Relaxed structures: Ia-3 In2O3(110) on Pna21 LiB3O5(100)

1 cell of In2O3(110) on 2 of LiB3O5(100), with [1-11] along [01-1]; the film is strained by +2.1% and +1.8% in the plane and −1.7% along its normal. The learned potential PET-MAD placed the film on the substrate, for up to three pairs of terminations. DFT then relaxed up to 6 Å on each side of the interface, with the rest of the substrate held and the rest of the film rigid, and the same atoms of each slab alone.

The interface (B60In48Li20O172), relaxed in r2SCAN+rVV10:
300
Lattice="5.168 7.3279 0 -5.168 7.3279 0 0 0 57.6" pbc="T T F"
O -1.378 5.808 7.151
O 3.79 5.808 7.151
Li -2.835 4.88 7.376
Li 2.333 4.88 7.376
B -0.551 6.177 8.057
B -0.551 13.505 8.057
O 0.746 5.587 8.232
O 0.746 12.915 8.232
O -0.819 7.164 9.064
O 4.349 7.164 9.064
B -3.785 5.574 9.444
B 1.383 5.574 9.444
O -2.861 4.622 9.618
O 2.307 4.622 9.618
B -0.059 7.316 10.161
B 5.109 7.316 10.161
O -4.083 6.553 10.397
O 1.085 6.553 10.397
O -1.371 3.004 10.511
O -1.372 10.332 10.511
B -2.294 4.096 10.839
B 2.874 4.096 10.839
O -0.398 0.892 11.143
O -0.398 8.22 11.143
B -1.438 9.162 11.124
B 3.73 9.162 11.124
O -1.539 5.192 11.523
O 3.629 5.192 11.523
O 1.815 3.664 11.767
Li -2.706 6.777 11.85
Li 2.462 6.777 11.85
O 1.815 10.992 11.767
O -2.514 8.769 11.918
O 2.654 8.769 11.918
B -3.362 9.795 12.375
B 1.806 9.795 12.375
B -0.747 4.878 12.581
B -0.747 12.206 12.581
O 0.15 5.87 12.996
O 0.15 13.198 12.996
Li -0.004 0.508 13.238
O -0.778 3.704 13.239
Li -0.004 7.836 13.238
O -0.778 11.032 13.239
O 1.022 2.164 13.456
O 1.022 9.492 13.456
B 1.218 5.494 13.793
O -2.935 6.413 13.789
O 2.232 6.413 13.789
B 1.218 12.822 13.793
B 0.273 3.248 14.141
B 0.273 10.576 14.141
O 1.223 4.335 14.5
O 1.223 11.663 14.5
O -1.361 7.999 14.652
O 3.807 7.999 14.652
B -2.311 6.912 15.011
B 2.857 6.912 15.011
O -0.351 2.749 15.362
B -1.366 9.158 15.358
B 3.802 9.158 15.358
O -0.351 10.077 15.362
O -1.558 5.818 15.668
O 3.61 5.818 15.668
Li -2.592 4.154 15.945
Li 2.576 4.154 15.945
O -3.366 7.356 15.924
O 1.802 7.356 15.924
O -2.439 9.524 16.163
O 2.729 9.524 16.163
B -3.341 8.539 16.572
B 1.827 8.539 16.572
B -0.757 6.116 16.731
B -0.757 13.444 16.731
O 0.145 5.131 17.139
O 0.145 12.459 17.139
Li -0.008 3.174 17.358
O -0.782 7.3 17.379
O 4.386 7.3 17.379
Li -0.008 10.502 17.358
O 1.026 1.509 17.635
O 1.026 8.837 17.635
O -2.935 4.579 17.94
O 2.232 4.579 17.94
B 1.218 5.498 17.944
B 1.218 12.826 17.944
B 0.273 0.416 18.292
B 0.273 7.744 18.292
O -3.945 6.657 18.651
O 1.223 6.657 18.651
O -1.361 2.993 18.803
O -1.361 10.321 18.803
B -2.311 4.08 19.162
B 2.857 4.08 19.162
O -0.351 0.915 19.514
O -0.351 8.243 19.514
B -1.366 9.162 19.509
B 3.802 9.162 19.509
O -1.558 5.173 19.819
O 3.61 5.173 19.819
O 1.802 3.636 20.075
Li -2.592 6.838 20.096
Li 2.576 6.838 20.096
O 1.802 10.964 20.075
O -2.439 8.795 20.314
O 2.729 8.795 20.314
B -3.341 9.78 20.723
B 1.827 9.78 20.723
B -0.757 4.875 20.882
B -0.757 12.203 20.882
O 0.145 5.861 21.29
O 0.145 13.188 21.29
Li -0.008 0.49 21.509
O -0.782 3.692 21.53
Li -0.008 7.818 21.509
O -0.782 11.02 21.53
O 1.026 2.155 21.786
O 1.026 9.482 21.786
B 1.218 5.494 22.095
O -2.935 6.413 22.091
O 2.232 6.413 22.091
B 1.218 12.822 22.095
B 0.273 3.248 22.443
B 0.273 10.576 22.443
O 1.223 4.335 22.802
O 1.223 11.663 22.802
O -1.361 7.999 22.954
O 3.807 7.999 22.954
B -2.311 6.912 23.313
B 2.857 6.912 23.313
O -0.351 2.749 23.665
B -1.366 9.158 23.66
B 3.802 9.158 23.66
O -0.351 10.077 23.665
O -1.555 5.826 23.999
O 3.61 5.805 23.963
Li -2.593 4.173 24.218
Li 2.551 4.167 24.23
O -3.365 7.366 24.221
O 1.806 7.359 24.222
O -2.43 9.529 24.474
O 2.738 9.531 24.468
B -3.342 8.544 24.882
B 1.832 8.543 24.867
B -0.755 13.438 25.026
B -0.777 6.126 25.086
O 0.09 5.112 25.547
O 0.123 12.438 25.484
O 4.399 7.31 25.621
Li -0.122 10.466 25.609
Li -0.202 3.1 25.705
O -0.787 7.321 25.704
O 1.016 1.53 25.934
O 1.021 8.867 25.909
O -2.924 4.589 26.282
O 2.244 4.616 26.285
B 1.178 5.526 26.319
B 1.184 12.842 26.297
B 0.238 0.425 26.585
B 0.277 7.776 26.606
O -3.979 6.67 26.957
O 1.214 6.694 26.956
O -1.432 10.307 27.109
O -1.615 2.86 27.213
B 2.626 3.805 27.341
B 2.484 11.062 27.358
O -0.391 0.879 27.785
O -0.25 8.314 27.838
B -1.193 9.269 28.028
B 3.762 9.058 28.064
O 1.641 11.174 28.392
O 1.929 3.844 28.483
O -1.999 9.192 29.106
O 3.006 8.911 29.175
Li -3.967 7.605 29.418
Li 1.107 8.155 29.418
B -3.056 10.204 29.573
B 1.505 10.712 29.729
O 1.024 2.1 29.957
O 0.451 9.952 30.054
O -2.558 7.042 30.666
O 2.369 11.241 30.662
In -0.895 1.987 30.834
O -2.324 10.879 30.752
O 4.872 7.154 30.85
O 0.227 7.161 31.036
In -1.236 5.542 31.117
In -1.192 8.8 31.136
In -1.296 12.696 31.061
O -0.151 3.877 31.488
In -3.848 6.962 32.385
O 2.392 5.657 32.527
O 2.939 9.003 32.453
In 1.59 3.572 32.64
O 0.054 12.314 32.623
In 1.634 10.85 32.691
O -2.726 8.853 32.76
In 1.308 7.493 32.863
O 0.112 9.351 32.858
O -2.386 5.446 32.953
O -5.022 7.369 34.132
O 0.083 3.385 34.162
In 3.847 5.625 34.234
O -0.294 7.017 34.35
In -1.305 9.033 34.432
In 3.886 9.023 34.438
O -2.294 11.041 34.479
In -1.258 5.092 34.686
O 2.52 7.328 34.73
O 2.471 10.656 34.706
In 1.293 3.267 35.964
O 0.17 9.295 36.028
O -0.272 12.623 36.024
O -2.65 8.69 36.102
In -4.195 7.189 36.191
In 0.94 7.19 36.189
O -2.655 5.683 36.279
O -0.272 1.746 36.356
O 0.172 5.083 36.353
In 1.297 11.107 36.419
O 2.523 7.071 37.637
O 2.462 3.692 37.697
In -1.259 9.274 37.723
O -2.269 3.361 37.893
In -1.282 5.354 37.955
O -0.296 7.348 38.018
In -1.283 12.682 37.955
In 3.863 8.763 38.186
O 0.141 14.345 38.215
O 0.08 10.969 38.275
In 1.307 6.93 39.492
O 0.092 5.029 39.63
O -2.737 5.626 39.556
O -2.291 8.964 39.554
In 1.631 3.52 39.72
In 1.662 10.846 39.721
O 0.087 2.02 39.807
O 2.877 5.416 39.886
In -3.857 7.442 39.946
O 2.435 8.74 39.883
O 0.139 7.359 41.224
O 0.08 10.735 41.168
In -1.303 5.607 41.25
O 4.878 7.024 41.42
O -2.273 3.684 41.547
In -1.283 9.019 41.485
In 3.886 9.018 41.483
O -2.704 10.678 41.744
In -1.262 12.43 41.716
O -2.644 7.304 41.801
In 1.293 10.595 43.022
O 0.17 1.968 43.086
O -0.272 5.295 43.081
In -4.228 7.19 43.247
In 0.973 7.189 43.248
O 2.518 8.69 43.16
O 2.513 5.683 43.337
O -0.272 9.074 43.413
O 0.172 12.41 43.411
In 1.297 3.779 43.477
O -2.645 7.071 44.694
In -1.259 1.946 44.781
O 2.462 11.02 44.754
In -1.283 5.355 45.013
O -2.269 10.689 44.951
In -1.282 12.682 45.012
O 4.872 7.348 45.075
In -1.305 8.763 45.244
O 0.08 3.641 45.333
O 0.141 7.017 45.272
In -3.847 6.917 46.519
O 2.419 5.64 46.62
O 2.863 8.941 46.6
In 1.629 10.844 46.73
O 0.081 12.329 46.683
In 1.66 3.52 46.767
O -2.293 5.406 46.943
O -2.742 8.754 46.932
O 0.079 9.344 46.902
In 1.301 7.46 46.976
O 0.032 3.44 48.193
O -5.104 7.348 48.15
In 3.832 5.616 48.315
O -0.375 7.05 48.431
In -1.309 9.043 48.609
In 3.873 9.008 48.556
O -2.262 11.022 48.6
O 2.47 10.647 48.733
In -1.275 5.108 48.836
O 2.515 7.307 48.896
In 1.217 3.174 49.991
In -4.191 7.214 50.104
In 0.864 7.186 50.15
O -2.737 8.756 50.132
O 0.311 9.24 50.22
In 1.084 11.217 50.171
O -0.327 12.731 50.175
O -2.781 5.593 50.281
O -0.268 1.651 50.432
O 0.463 5.155 50.38
